Relaxed surfaces of LaNb3O6 (P6322)

Miller indices refer to the conventional cell with roughly a = 5.1 Å, c = 12.3 Å. A slab's termination, or an adsorbate's site, needn't be the most stable one. Unless it was free, the lattice is the bulk crystal's, which may come from another functional.

A (11-20) slab (10 La, 30 Nb and 60 O atoms), relaxed in r2SCAN:
100
Lattice="8.7734 0 0 0 12.2742 0 0 0 29.1552" pbc="T T F"
Nb 0 0 8.003
Nb 5.852 0.022 7.984
Nb 2.921 12.252 7.984
O 7.316 1.245 8.712
O 1.497 1.33 8.71
O 4.349 1.325 8.719
O 4.424 10.95 8.719
O 7.276 10.944 8.71
O 1.457 11.03 8.712
La 2.928 3.119 9.791
La 5.845 9.156 9.791
Nb 1.454 0.01 10.407
Nb 4.387 0 10.421
O 1.506 4.85 10.379
O 4.349 4.841 10.374
O 4.425 7.434 10.374
O 7.268 7.424 10.379
Nb 7.32 12.264 10.407
O 7.302 4.838 10.452
O 1.471 7.436 10.452
Nb 0 6.137 11.102
Nb 5.846 6.119 11.139
Nb 2.927 6.155 11.139
O 2.926 1.3 11.27
O 5.852 1.286 11.259
O 8.77 1.289 11.267
O 0.003 10.986 11.267
O 2.922 10.988 11.259
O 5.847 10.974 11.27
La 7.317 3.082 11.983
La 1.456 9.193 11.983
O 2.925 4.843 12.838
O 5.857 4.862 12.829
O 8.766 4.865 12.805
O 0.007 7.409 12.805
O 2.916 7.413 12.829
O 5.848 7.431 12.838
Nb 0 0 12.963
Nb 5.846 0.01 12.955
Nb 2.928 12.265 12.955
Nb 1.454 6.133 13.675
Nb 4.387 6.137 13.666
Nb 7.32 6.141 13.675
O 1.472 1.3 13.793
O 4.376 1.3 13.798
O 7.312 1.298 13.777
O 1.462 10.976 13.777
O 4.397 10.974 13.798
O 7.301 10.974 13.793
La 2.924 3.069 14.578
La 5.849 9.206 14.578
O 1.472 4.837 15.362
O 4.376 4.837 15.357
O 7.312 4.839 15.378
O 1.462 7.436 15.378
O 4.397 7.437 15.357
O 7.301 7.437 15.362
Nb 1.454 0.004 15.48
Nb 4.387 0 15.489
Nb 7.32 12.27 15.48
Nb 0 6.137 16.192
Nb 2.928 6.147 16.2
Nb 5.846 6.128 16.2
O 2.925 1.294 16.318
O 5.857 1.276 16.326
O 2.916 10.999 16.326
O 5.848 10.98 16.318
O 8.766 1.272 16.351
O 0.007 11.002 16.351
La 7.317 3.055 17.172
La 1.456 9.219 17.172
O 2.926 4.837 17.885
O 8.77 4.849 17.888
O 5.852 4.851 17.896
O 0.003 7.426 17.888
O 2.922 7.423 17.896
O 5.847 7.437 17.885
Nb 5.846 0.018 18.016
Nb 2.927 12.256 18.016
Nb 0 0 18.053
O 7.302 1.299 18.703
Nb 1.454 6.127 18.748
Nb 4.387 6.137 18.734
Nb 7.32 6.147 18.748
O 1.471 10.976 18.703
O 1.506 1.287 18.776
O 4.349 1.296 18.781
O 4.425 10.978 18.781
O 7.268 10.987 18.776
La 2.928 3.019 19.364
La 5.845 9.256 19.364
O 1.497 4.807 20.445
O 4.349 4.813 20.436
O 7.316 4.892 20.444
O 1.457 7.382 20.444
O 4.424 7.462 20.436
O 7.276 7.467 20.445
Nb 0 6.137 21.152
Nb 5.852 6.115 21.171
Nb 2.921 6.159 21.171

A (0001) slab (4 La, 12 Nb and 24 O atoms), relaxed in r2SCAN:
40
Lattice="5.0653 0 0 0 8.7734 0 0 0 27.9142" pbc="T T F"
La 2.514 7.31 8.12
O 3.372 5.867 9.556
O 0.823 7.307 9.564
O 3.364 8.76 9.554
O 0.856 1.435 9.657
O 3.386 2.923 9.659
O 0.854 4.415 9.659
Nb 1.666 0.017 10.913
Nb 4.242 1.48 10.859
Nb 1.692 2.933 10.859
Nb 4.228 4.361 10.861
Nb 1.682 5.823 10.915
Nb 4.223 7.319 10.913
O 3.378 0.018 12.182
O 0.852 1.475 12.191
O 3.371 2.914 12.177
O 0.829 4.388 12.192
O 3.397 5.84 12.184
O 0.838 7.299 12.206
La 2.559 1.463 13.943
La 5.039 5.85 13.971
O 1.703 0.001 15.722
O 4.201 1.454 15.731
O 1.695 2.912 15.708
O 4.22 4.405 15.732
O 1.681 5.862 15.723
O 4.227 7.3 15.737
Nb 0.851 1.436 16.999
Nb 3.375 2.933 17.002
Nb 0.866 4.404 17.001
Nb 3.356 5.867 17.055
Nb 0.84 7.32 17.055
Nb 3.37 8.748 17.053
O 1.679 0.028 18.255
O 1.677 5.822 18.257
O 4.212 7.31 18.255
O 4.226 1.48 18.359
O 1.709 2.92 18.35
O 4.234 4.374 18.361
La 0.019 2.923 19.794

A (11-22) slab (10 La, 30 Nb and 60 O atoms), relaxed in r2SCAN:
100
Lattice="8.7734 0 0 0 13.2783 0 0 0 26.7915" pbc="T T F"
O 7.3 4.028 7.983
O 1.43 4.135 8.01
O 4.413 4.16 7.992
Nb 5.839 11.916 8.345
Nb 2.917 11.836 8.354
Nb 0.015 11.885 8.353
O 7.274 10.418 8.548
O 4.411 10.385 8.592
O 1.457 10.45 8.63
La 7.335 1.955 8.793
O 7.246 6.489 8.809
O 1.472 6.469 8.944
O 4.418 6.518 8.925
La 5.852 8.285 8.909
Nb 0.024 5.029 9.046
Nb 2.92 4.972 9.025
Nb 5.811 4.993 9.083
O 1.464 12.889 9.466
O 4.377 12.879 9.479
O 7.316 12.874 9.557
O 2.924 3.171 10.193
O 5.87 3.159 10.196
O 8.758 3.176 10.18
Nb 7.321 11.026 10.633
Nb 1.448 11.025 10.652
Nb 4.392 11.014 10.655
O 5.849 9.509 10.947
La 2.928 0.943 11.014
La 1.494 7.516 10.974
O 0.011 9.514 10.958
O 2.92 9.523 10.958
O 2.912 5.549 11.114
O 0.007 5.571 11.129
O 5.857 5.567 11.168
Nb 1.454 4.054 11.446
Nb 4.385 4.059 11.438
Nb 7.323 4.065 11.462
O 2.929 11.922 11.884
O 5.86 11.903 11.914
O 8.76 11.904 11.925
O 1.476 2.199 12.51
O 4.376 2.2 12.507
O 7.311 2.203 12.533
Nb 0.006 10.059 13.008
Nb 2.93 10.074 13.001
Nb 5.84 10.069 13.003
O 4.395 8.543 13.289
O 7.296 8.54 13.273
O 1.471 8.563 13.273
La 5.85 6.577 13.396
La 7.309 13.216 13.396
O 1.471 4.592 13.519
O 4.395 4.611 13.503
O 7.296 4.615 13.518
Nb 0.006 3.095 13.783
Nb 2.93 3.08 13.79
Nb 5.84 3.086 13.788
O 1.476 10.956 14.281
O 4.376 10.954 14.284
O 7.311 10.951 14.259
O 2.929 1.233 14.908
O 5.86 1.251 14.878
O 8.76 1.25 14.867
Nb 1.454 9.1 15.345
Nb 7.323 9.09 15.329
Nb 4.385 9.095 15.353
O 5.857 7.587 15.623
O 0.007 7.584 15.662
O 2.912 7.606 15.677
O 0.011 3.64 15.833
O 2.92 3.631 15.833
O 5.849 3.645 15.845
La 1.494 5.638 15.818
La 2.928 12.211 15.777
Nb 1.448 2.129 16.139
Nb 4.392 2.141 16.136
Nb 7.321 2.129 16.158
O 2.924 9.984 16.599
O 5.87 9.996 16.595
O 8.758 9.978 16.611
O 7.316 0.281 17.235
O 1.464 0.266 17.325
O 4.377 0.276 17.312
Nb 0.024 8.125 17.746
Nb 5.811 8.162 17.709
O 1.472 6.685 17.847
Nb 2.92 8.182 17.766
La 5.852 4.87 17.882
O 4.418 6.637 17.866
O 7.246 6.666 17.983
La 7.335 11.199 17.998
O 1.457 2.704 18.161
O 7.274 2.736 18.243
O 4.411 2.769 18.2
Nb 5.839 1.238 18.446
Nb 0.015 1.269 18.438
Nb 2.917 1.319 18.437
O 1.43 9.02 18.782
O 4.413 8.995 18.799
O 7.3 9.126 18.809

A (10-13) slab (8 La, 24 Nb and 48 O atoms), relaxed in r2SCAN with the first 34 atoms held:
80
Lattice="5.0653 0 0 2.5327 17.9957 0 0 0 27.2023" pbc="T T F"
O 4.21 8.188 11.314
O 4.229 4.283 11.399
Nb 3.373 6.228 11.363
O 5.902 16.659 11.805
O 5.906 12.748 11.896
Nb 6.758 14.701 11.853
La 2.533 0.932 12.107
O 1.692 7.128 12.302
O 1.692 3.199 12.41
Nb 0.852 5.164 12.356
La 2.533 9.395 12.605
O 3.373 15.575 12.816
O 3.369 11.664 12.907
Nb 4.225 13.622 12.859
Nb 3.373 4.099 13.349
O 4.229 6.044 13.313
O 4.21 2.14 13.398
O 5.921 14.516 13.804
O 5.921 10.6 13.9
Nb 6.746 12.558 13.852
O 1.677 4.98 14.306
O 1.696 1.075 14.391
Nb 0.84 3.02 14.355
Nb 4.225 11.493 14.845
O 3.369 13.451 14.797
O 3.373 9.54 14.888
La 2.533 15.72 15.099
Nb 3.385 1.956 15.348
O 4.225 3.92 15.294
O 6.757 17.987 15.402
La 5.065 6.187 15.597
O 5.906 12.367 15.808
O 5.902 8.456 15.899
Nb 1.692 10.414 15.851
O 3.981 2.919 7.581
O 5.76 17.46 7.827
Nb 4.271 1.08 8.053
O 6.127 11.36 8.051
O 1.79 7.866 8.349
Nb 5.836 9.531 8.519
O 3.35 16.079 8.96
Nb 4.11 17.979 8.957
O 0.804 1.863 9.146
La 5.11 4.072 9.123
O 4.259 6.463 9.415
Nb 3.47 8.45 9.429
O 4.232 10.306 9.593
La 5.024 12.556 9.611
O 3.384 0.849 9.893
O 5.884 14.866 9.914
Nb 6.737 16.831 9.868
O 1.698 5.366 10.394
Nb 5.927 7.331 10.363
O 1.663 9.329 10.37
O 3.372 13.806 10.909
Nb 4.204 15.772 10.859
O 3.343 17.708 10.877
O 1.705 2.895 16.306
Nb 0.848 0.926 16.364
O 4.236 17.001 16.371
O 3.371 11.285 16.823
O 3.38 7.314 16.879
Nb 4.191 9.316 16.855
O 4.214 1.838 17.341
O 6.742 15.839 17.342
Nb 5.931 17.836 17.357
O 5.932 6.329 17.753
Nb 1.618 8.222 17.808
O 5.862 10.198 17.805
La 5.029 12.603 18.041
O 4.244 14.853 18.085
O 1.746 0.73 18.298
La 2.705 3.337 18.341
Nb 3.489 16.717 18.271
Nb 4.258 7.072 18.731
O 3.299 8.779 18.884
O 3.798 5.116 18.99
Nb 5.847 15.613 19.176
O 6.879 17.265 19.378
O 6.121 13.774 19.633

A (11-26) slab (14 La, 42 Nb and 84 O atoms), relaxed in r2SCAN:
140
Lattice="8.7734 0 0 0 19.534 0 0 0 26.6955" pbc="T T F"
O 7.321 4.271 7.749
O 1.518 4.016 7.911
O 4.32 4.106 7.863
O 2.922 7.288 8.01
Nb 5.779 5.236 8.507
O 5.807 7.109 8.464
O -0.001 7.155 8.473
Nb 0.123 5.277 8.563
Nb 2.88 5.497 8.56
La 1.461 0.058 8.711
La 2.914 9.441 8.794
O 2.92 12 8.903
O 5.84 12.117 8.942
O 0.004 12.153 8.937
Nb 2.932 14.149 8.897
Nb 5.835 14.114 8.875
Nb 0.005 14.16 8.892
O 4.409 15.635 9.218
O 7.273 15.639 9.205
O 0.011 1.661 9.278
O 2.917 1.663 9.279
O 5.853 1.763 9.348
O 1.487 15.602 9.336
Nb 7.299 3.159 9.842
Nb 4.391 3.144 9.862
Nb 1.471 3.163 9.901
O 7.307 5.312 9.995
O 1.483 5.318 10.108
O 4.36 5.307 10.059
La 7.288 7.771 10.108
La 5.854 17.173 10.178
Nb 1.453 12.191 10.443
Nb 4.383 12.196 10.438
Nb 7.318 12.215 10.431
O 1.469 10.024 10.508
O 4.379 10.027 10.506
O 7.309 10.107 10.554
O -0.001 13.701 10.913
O 2.924 13.664 10.899
O 5.844 13.702 10.91
O 1.459 19.157 10.88
O 4.405 19.157 10.89
O 7.306 19.17 10.895
Nb 2.953 1.114 11.388
Nb 5.852 1.126 11.358
Nb 8.754 1.126 11.406
O 2.946 3.224 11.445
O 5.864 3.249 11.416
O 8.743 3.243 11.431
La 1.475 15.458 11.7
La 2.965 5.622 11.963
Nb 2.93 10.228 12.078
Nb 5.844 10.257 12.077
Nb 8.77 10.26 12.073
O 2.929 8.085 12.172
O 5.864 8.147 12.181
O 8.755 8.142 12.166
O 1.473 11.702 12.531
O 4.383 11.723 12.525
O 7.301 11.745 12.522
O 0.011 17.213 12.54
O 2.915 17.227 12.539
O 5.854 17.194 12.525
O 1.471 1.277 12.921
O 4.411 1.264 12.908
O 7.298 1.295 12.915
Nb 1.451 18.695 13.006
Nb 4.398 18.682 12.99
Nb 7.318 18.692 12.99
La 7.302 3.73 13.348
La 5.847 13.497 13.348
Nb 1.451 8.299 13.689
Nb 4.398 8.312 13.706
Nb 7.318 8.302 13.705
O 1.471 6.183 13.774
O 4.411 6.196 13.787
O 7.298 6.165 13.781
O 0.011 9.781 14.156
O 2.915 9.766 14.156
O 5.854 9.8 14.171
O 7.301 15.249 14.174
O 1.473 15.292 14.165
O 4.383 15.271 14.171
O 5.864 18.847 14.515
O 2.929 18.909 14.524
O 8.755 18.852 14.529
Nb 5.844 16.737 14.618
Nb 8.77 16.734 14.623
Nb 2.93 16.765 14.617
La 2.965 1.838 14.733
La 1.475 11.536 14.995
O 2.946 4.236 15.25
O 5.864 4.211 15.28
O 8.743 4.217 15.265
Nb 2.953 6.346 15.307
Nb 5.852 6.334 15.337
Nb 8.754 6.334 15.29
O 1.459 7.837 15.815
O 4.405 7.837 15.806
O 7.306 7.824 15.801
O -0.001 13.293 15.783
O 2.924 13.33 15.796
O 5.844 13.292 15.786
O 7.309 16.887 16.142
O 1.469 16.97 16.187
O 4.379 16.967 16.189
Nb 1.453 14.803 16.253
Nb 4.383 14.798 16.257
Nb 7.318 14.779 16.264
La 5.854 9.821 16.517
O 1.483 2.142 16.587
O 4.36 2.153 16.636
La 7.288 19.223 16.587
O 7.307 2.148 16.701
Nb 1.471 4.297 16.794
Nb 4.391 4.315 16.833
Nb 7.299 4.301 16.854
O 5.853 5.697 17.348
O 0.011 5.799 17.418
O 2.917 5.796 17.416
O 1.487 11.391 17.359
O 4.409 11.359 17.477
O 7.273 11.355 17.49
Nb 0.005 12.834 17.804
Nb 2.932 12.845 17.798
Nb 5.835 12.88 17.82
O 0.004 14.841 17.758
O 5.84 14.877 17.753
O 2.92 14.994 17.792
La 2.914 17.552 17.902
La 1.461 7.402 17.985
Nb 2.88 1.963 18.136
Nb 0.123 2.182 18.132
O -0.001 0.305 18.222
O 5.807 0.351 18.231
Nb 5.779 2.224 18.188
O 2.922 0.172 18.686
O 1.518 3.444 18.784
O 4.32 3.354 18.833
O 7.321 3.189 18.946

A (11-21) slab (10 La, 30 Nb and 60 O atoms), relaxed in r2SCAN with the first 33 atoms held:
100
Lattice="8.7734 0 0 4.3867 12.5328 0 0 0 27.8391" pbc="T T F"
O 2.913 6.602 12.006
O 5.851 6.599 12.021
O 8.782 6.603 12.002
Nb 4.387 5.159 12.567
Nb 7.318 5.157 12.578
Nb 10.229 5.157 12.578
La 2.924 1.982 12.781
Nb 5.842 11.339 12.984
Nb 8.773 11.337 12.995
Nb 11.704 11.339 12.984
O 10.238 9.897 13.54
O 4.396 9.893 13.559
O 7.3 9.894 13.555
O 1.473 3.544 13.961
O 4.378 3.544 13.957
O 7.309 3.54 13.976
La 5.849 7.992 14.021
O 4.378 12.44 14.085
O 7.309 12.444 14.066
O 10.247 12.441 14.081
O 4.396 6.091 14.483
O 7.3 6.09 14.487
O 10.238 6.087 14.502
Nb 8.773 4.647 15.047
Nb 2.931 4.645 15.058
Nb 5.842 4.645 15.058
La 7.311 1.47 15.261
Nb 4.387 10.825 15.475
Nb 7.318 10.828 15.464
Nb 10.229 10.828 15.464
O 5.851 9.385 16.021
O 8.782 9.381 16.04
O 11.687 9.382 16.036
Nb 5.852 12.323 8.067
Nb 8.774 12.303 8.088
Nb 11.691 12.257 8.09
La 2.928 3.043 8.311
O 7.286 10.863 8.543
O 4.395 10.851 8.581
O 10.242 10.938 8.602
O 8.767 0.947 9.033
O 5.851 0.954 9.022
O 4.361 4.577 9.076
O 7.303 4.562 9.148
O 10.268 4.578 9.09
O 2.927 0.944 9.155
La 5.846 8.93 9.267
O 4.433 7.117 9.595
O 7.269 7.108 9.61
O 10.239 7.095 9.667
Nb 2.929 5.731 10.102
Nb 5.855 5.68 10.096
Nb 8.765 5.703 10.067
La 7.323 2.51 10.282
Nb 4.384 11.844 10.504
Nb 7.322 11.839 10.499
Nb 10.228 11.856 10.498
O 5.848 10.4 11.07
O 8.774 10.416 11.075
O 11.694 10.417 11.073
O 2.925 4.076 11.461
O 5.859 4.082 11.474
O 8.765 4.094 11.457
La 10.225 8.526 11.515
O 1.473 0.418 11.583
O 4.374 0.424 11.595
O 7.314 0.426 11.568
O 8.76 3.053 16.449
O 2.931 3.057 16.487
O 5.862 3.057 16.46
O 5.867 11.915 16.542
O 11.696 11.921 16.518
La 10.263 7.527 16.565
O 8.753 11.897 16.559
O 8.783 5.571 16.946
O 2.925 5.567 16.956
O 5.849 5.583 16.96
Nb 1.458 4.147 17.541
Nb 4.386 4.157 17.536
Nb 7.323 4.163 17.547
La 2.944 0.89 17.819
Nb 5.808 10.336 17.967
Nb 8.793 10.302 18.005
Nb 11.691 10.365 18.009
O 4.41 8.864 18.391
O 10.246 8.91 18.371
O 7.243 8.908 18.494
La 5.84 7.151 18.75
O 4.403 11.334 18.889
O 7.3 11.442 18.888
O 10.203 11.359 18.859
O 1.5 2.571 19.013
O 4.352 2.578 19.007
O 7.319 2.64 19
O 10.229 5.08 19.443
O 4.429 5.14 19.467
O 7.281 5.138 19.477
Nb 5.864 3.693 19.937
Nb 8.775 3.726 19.924
Nb 2.916 3.766 19.954

A (10-12) slab (6 La, 18 Nb and 36 O atoms), relaxed in r2SCAN with the first 22 atoms held:
60
Lattice="5.0653 0 0 0 15.0874 0 0 0 26.3463" pbc="T T F"
Nb 1.692 1.595 11.389
Nb 0.84 9.139 11.389
O 1.677 7.229 11.826
O 0.841 14.777 11.819
O 3.373 2.643 12.159
O 4.21 10.192 12.152
Nb 4.225 0.737 12.589
Nb 3.373 8.281 12.589
O 4.229 6.382 13.01
O 3.369 13.915 13.024
La 2.533 11.632 13.179
O 0.856 1.8 13.338
O 1.692 9.349 13.331
Nb 0.852 7.435 13.773
Nb 1.681 14.978 13.773
O 1.692 5.52 14.216
O 0.856 13.069 14.209
La 2.533 3.238 14.368
O 3.369 0.954 14.522
O 4.229 8.487 14.537
Nb 3.373 6.588 14.958
Nb 4.225 14.132 14.958
Nb 4.32 3.952 7.877
O 3.353 2.259 8.26
O 4.222 10.02 8.373
O 1.217 12.611 8.449
O 0.669 5.09 8.563
Nb 1.67 3.242 8.995
Nb 0.656 10.891 9.061
O 1.705 9.21 9.385
O 0.82 1.358 9.461
O 3.382 4.327 9.699
La 0.011 14.073 9.675
O 4.288 11.9 10.084
Nb 4.195 2.422 10.212
Nb 3.405 10.013 10.234
O 4.219 8.105 10.642
O 3.381 0.523 10.651
La 0.011 5.809 10.761
O 0.838 3.509 10.916
O 1.731 11.075 10.966
O 4.229 4.668 15.389
O 3.359 12.214 15.387
O 0.834 0.106 15.743
O 1.686 7.637 15.733
Nb 0.872 5.72 16.152
Nb 1.655 13.235 16.165
O 0.783 11.358 16.386
O 1.712 3.792 16.572
La 0.002 9.18 16.709
O 4.262 6.77 16.903
O 3.35 14.259 16.955
Nb 3.45 4.834 17.322
Nb 4.271 12.31 17.265
La 4.93 0.681 17.773
O 4.31 2.939 17.795
O 3.872 10.612 18.007
O 0.693 13.482 18.016
O 1.785 5.761 18.119
Nb 0.793 4.06 18.427

A (11-23) slab (10 La, 30 Nb and 60 O atoms), relaxed in r2SCAN with the first 39 atoms held:
100
Lattice="8.7734 0 0 4.3867 14.4356 0 0 0 26.2311" pbc="T T F"
O 7.309 9.326 11.545
O 4.378 9.316 11.562
O 10.247 9.318 11.558
Nb 4.387 0.334 11.941
O 2.913 1.882 11.911
O 5.851 1.874 11.924
O 8.782 1.884 11.907
Nb 1.456 0.328 11.951
Nb 7.318 0.328 11.951
La 1.462 3.828 12.127
O 2.913 5.774 12.343
O 5.851 5.782 12.33
O 8.782 5.772 12.346
Nb 4.387 7.322 12.313
Nb 7.318 7.328 12.303
Nb 10.229 7.328 12.303
O 5.86 12.774 12.696
O 8.765 12.776 12.692
O 11.696 12.766 12.709
La 11.698 10.379 13.204
O 2.922 7.993 13.699
O 5.86 7.985 13.712
O 8.765 7.983 13.715
O 1.465 0.541 14.077
O 7.3 0.549 14.064
O 4.396 0.551 14.061
Nb 4.387 13.437 14.094
Nb 7.318 13.431 14.104
Nb 10.229 13.431 14.104
La 5.849 2.495 14.28
O 1.465 4.449 14.483
O 4.396 4.439 14.5
O 7.3 4.441 14.496
Nb 2.931 5.995 14.457
Nb 5.842 5.995 14.457
Nb 8.773 5.989 14.466
O 4.378 11.443 14.846
O 10.247 11.441 14.849
O 7.309 11.433 14.862
O 2.939 8.305 7.941
O 8.752 8.272 7.971
O 5.853 8.402 8.038
Nb 7.302 9.824 8.007
Nb 4.392 9.859 8.022
Nb 10.24 9.866 7.998
La 10.238 6.574 8.072
O 7.304 0.895 8.529
O 4.396 1.04 8.566
O 1.434 1.052 8.565
La 11.707 13.141 8.99
O 5.862 10.654 9.308
O 8.757 10.65 9.309
O 11.707 10.655 9.351
Nb 2.92 1.678 9.739
O 7.255 3.208 9.725
Nb 5.81 1.671 9.776
Nb 8.795 1.719 9.754
O 1.462 3.226 9.859
O 4.403 3.22 9.854
Nb 5.842 8.629 10.148
Nb 2.949 8.658 10.145
La 5.845 4.953 10.17
O 4.395 7.081 10.202
O 7.303 7.08 10.203
O 10.238 7.063 10.2
Nb 8.757 8.641 10.161
O 4.378 14.122 10.536
O 10.247 14.099 10.548
O 7.305 14.114 10.564
La 7.317 11.764 11.03
La 7.317 9.017 15.359
O 7.31 6.654 15.828
O 4.37 6.638 15.861
O 10.252 6.658 15.854
Nb 5.833 12.102 16.239
Nb 8.792 12.138 16.246
O 4.415 13.643 16.195
O 7.275 13.639 16.196
O 10.236 13.58 16.17
La 1.454 1.309 16.336
Nb 11.694 12.112 16.274
O 8.813 3.118 16.523
O 5.855 3.183 16.495
O 2.848 3.126 16.644
Nb 1.421 4.635 16.624
Nb 4.411 4.597 16.65
Nb 7.307 4.655 16.668
O 11.7 10.078 17.042
O 5.853 10.031 17.109
O 8.764 10.044 17.098
La 2.944 7.574 17.449
O 5.817 5.314 17.808
O 8.792 5.278 17.828
O 2.912 5.402 17.872
Nb 10.201 10.831 18.346
O 5.848 12.262 18.348
Nb 4.413 10.832 18.351
Nb 7.315 10.861 18.379
O 11.701 12.178 18.449
O 8.77 12.257 18.357

A (10-12) slab (6 La, 18 Nb and 36 O atoms), relaxed in r2SCAN with the first 20 atoms held:
60
Lattice="5.0653 0 0 0 15.0874 0 0 0 25.9254" pbc="T T F"
Nb 1.692 1.595 11.389
Nb 0.84 9.139 11.389
O 1.677 7.229 11.826
O 0.841 14.777 11.819
O 3.373 2.643 12.159
O 4.21 10.192 12.152
Nb 4.225 0.737 12.589
Nb 3.373 8.281 12.589
O 4.229 6.382 13.01
O 3.369 13.915 13.024
La 2.533 11.632 13.179
O 0.856 1.8 13.338
O 1.692 9.349 13.331
Nb 0.852 7.435 13.773
Nb 1.681 14.978 13.773
O 1.692 5.52 14.216
O 0.856 13.069 14.209
La 2.533 3.238 14.368
O 3.369 0.954 14.522
O 4.229 8.487 14.537
Nb 4.32 3.96 7.876
Nb 3.232 11.78 7.999
O 4.239 10.06 8.221
O 3.356 2.257 8.267
O 0.671 5.097 8.552
O 1.715 12.798 8.603
Nb 1.678 3.254 8.99
Nb 0.853 10.862 9.092
O 0.826 1.366 9.446
O 1.673 9.059 9.46
La 0.068 14.177 9.645
O 3.385 4.332 9.698
O 4.231 11.93 9.858
Nb 4.195 2.431 10.213
Nb 3.389 10.004 10.202
O 3.392 0.519 10.644
O 4.221 8.083 10.641
La 0.022 5.823 10.751
O 0.842 3.51 10.914
O 1.697 11.066 10.994
Nb 4.214 14.129 14.946
Nb 3.382 6.564 14.983
O 4.223 4.632 15.446
O 3.347 12.238 15.414
O 0.824 0.143 15.701
O 1.673 7.616 15.744
Nb 0.868 5.684 16.168
Nb 1.652 13.285 16.184
O 1.699 3.799 16.425
O 0.784 11.404 16.417
La 5.053 9.229 16.703
O 3.363 14.347 16.929
O 4.236 6.649 16.955
Nb 3.244 4.755 17.33
Nb 4.283 12.387 17.287
La 4.86 0.957 17.597
O 3.848 2.92 17.885
O 1.764 5.721 18.02
O 3.89 10.658 18.007
O 0.672 13.598 18.006

A (10-14) slab (10 La, 30 Nb and 60 O atoms), relaxed in r2SCAN with the first 33 atoms held:
100
Lattice="5.0653 0 0 0 21.4138 0 0 0 27.8337" pbc="T T F"
O 4.225 5.083 12.024
O 0.856 15.797 12.019
Nb 3.385 7.036 12.244
Nb 1.681 17.742 12.244
O 4.225 8.988 12.465
O 0.856 19.688 12.47
O 3.373 14.61 12.849
O 1.677 3.896 12.854
Nb 0.84 5.843 13.079
La 0 11.191 13.083
Nb 4.225 16.55 13.079
O 1.696 7.774 13.315
O 3.369 18.495 13.305
O 4.229 2.703 13.688
O 0.836 13.395 13.698
Nb 3.373 4.634 13.925
Nb 1.692 15.341 13.925
La 2.533 20.699 13.921
O 4.21 6.581 14.149
O 0.841 17.28 14.154
O 1.692 1.488 14.538
O 3.388 12.202 14.533
Nb 0.852 3.441 14.759
Nb 4.214 14.148 14.759
O 1.692 5.394 14.98
O 3.388 16.093 14.985
O 4.21 0.301 15.368
O 0.841 11.015 15.363
Nb 3.373 2.248 15.593
La 2.533 7.596 15.597
Nb 1.692 12.955 15.593
O 4.229 4.179 15.829
O 0.836 14.9 15.819
O 3.305 0.786 7.826
O 1.775 11.573 7.768
O 3.762 4.448 8.116
Nb 4.225 2.53 8.243
La 0.066 18.444 8.235
Nb 0.7 13.131 8.275
O 1.249 15.001 8.428
O 0.802 20.603 8.598
O 4.219 9.944 8.686
Nb 1.626 1.224 8.935
Nb 3.419 11.801 8.971
La 2.673 6.168 9.072
O 0.825 3.065 9.307
O 4.144 13.65 9.355
O 3.398 19.391 9.436
O 1.707 8.579 9.471
Nb 0.841 10.584 9.681
Nb 4.187 21.4 9.692
O 3.382 1.953 10.021
O 1.612 12.581 10.032
O 4.206 7.409 10.301
O 0.845 18.191 10.311
La 2.465 14.828 10.442
Nb 3.36 9.388 10.527
Nb 1.694 20.164 10.538
O 0.825 0.659 10.78
O 4.235 11.287 10.81
O 1.703 6.24 11.17
O 3.37 17.021 11.18
Nb 0.843 8.202 11.376
Nb 4.217 18.951 11.406
La 0.038 2.842 11.516
O 1.661 10.132 11.584
O 3.373 20.89 11.61
O 3.344 9.837 16.238
O 1.726 20.483 16.202
La 5.027 17.168 16.346
Nb 0.849 1.015 16.443
Nb 4.208 11.76 16.464
O 1.691 2.969 16.654
O 3.364 13.729 16.672
O 0.802 8.668 17.001
O 4.25 19.293 17.043
Nb 1.661 10.575 17.302
Nb 3.388 21.237 17.32
O 4.242 1.795 17.481
O 0.849 12.559 17.532
O 3.371 7.405 17.801
O 1.695 18.026 17.901
La 0.066 4.05 18.131
Nb 4.185 9.39 18.13
Nb 0.85 20.07 18.109
O 1.68 0.509 18.29
O 0.792 6.283 18.391
O 3.328 11.378 18.365
O 4.229 16.896 18.539
La 2.421 13.723 18.794
Nb 1.559 8.114 18.855
Nb 3.512 18.773 18.991
O 0.801 10.001 19.134
O 4.274 20.648 19.15
Nb 4.258 6.89 19.58
Nb 0.895 17.297 19.578
O 1.203 15.37 19.704
O 3.98 5.007 19.794
O 3.216 8.46 20.047
O 2.144 18.491 20.399
